Relaxed structures from a DFT study of a 5-layer stack of WSe2 in AbA BcB CbC AcA CbC stacking; sites lettered from the bottom, anions in capitals

They can include metastable forms, forms that only their symmetry keeps from distorting, and reference structures, such as a clean host or a free molecule. Many lattices were held, and may come from another functional.

A free-standing sheet (10 Se and 5 W atoms), relaxed in r2SCAN+rVV10:
15
Lattice="2.8606 -1.6516 0 2.8606 1.6516 0 0 0 44" pbc="T T F"
Se 0 0 7.118
W 1.907 0 8.785
Se 0 0 10.453
Se 1.907 0 13.732
W 3.814 0 15.399
Se 1.907 0 17.068
Se 3.814 0 20.326
W 1.907 0 21.995
Se 3.814 0 23.662
Se 0 0 26.934
W 3.814 0 28.602
Se 0 0 30.27
Se 3.814 0 33.551
W 1.907 0 35.218
Se 3.814 0 36.885

A free-standing sheet (10 Se and 5 W atoms), relaxed in rev-vdW-DF2:
15
Lattice="2.857 -1.6495 0 2.857 1.6495 0 0 0 44" pbc="T T F"
Se 0 0 7.194
W 1.905 0 8.88
Se 0 0 10.569
Se 1.905 0 13.754
W 3.809 0 15.441
Se 1.905 0 17.131
Se 3.809 0 20.308
W 1.905 0 21.997
Se 3.809 0 23.684
Se 0 0 26.871
W 3.809 0 28.559
Se 0 0 30.248
Se 3.809 0 33.434
W 1.905 0 35.122
Se 3.809 0 36.808

A free-standing sheet (10 Se and 5 W atoms), relaxed in optB86b-vdW:
15
Lattice="2.855 -1.6483 0 2.855 1.6483 0 0 0 44" pbc="T T F"
Se 0 0 7.168
W 1.903 0 8.854
Se 0 0 10.544
Se 1.903 0 13.742
W 3.807 0 15.429
Se 1.903 0 17.119
Se 3.807 0 20.306
W 1.903 0 21.996
Se 3.807 0 23.684
Se 0 0 26.883
W 3.807 0 28.572
Se 0 0 30.261
Se 3.807 0 33.46
W 1.903 0 35.148
Se 3.807 0 36.835

A free-standing sheet (10 Se and 5 W atoms), relaxed in LDA:
15
Lattice="2.8167 -1.6262 0 2.8167 1.6262 0 0 0 44" pbc="T T F"
Se 0 0 7.48
W 1.878 0 9.149
Se 0 0 10.823
Se 1.878 0 13.903
W 3.756 0 15.575
Se 1.878 0 17.249
Se 3.756 0 20.319
W 1.878 0 21.993
Se 3.756 0 23.664
Se 0 0 26.754
W 3.756 0 28.427
Se 0 0 30.1
Se 3.756 0 33.183
W 1.878 0 34.855
Se 3.756 0 36.526
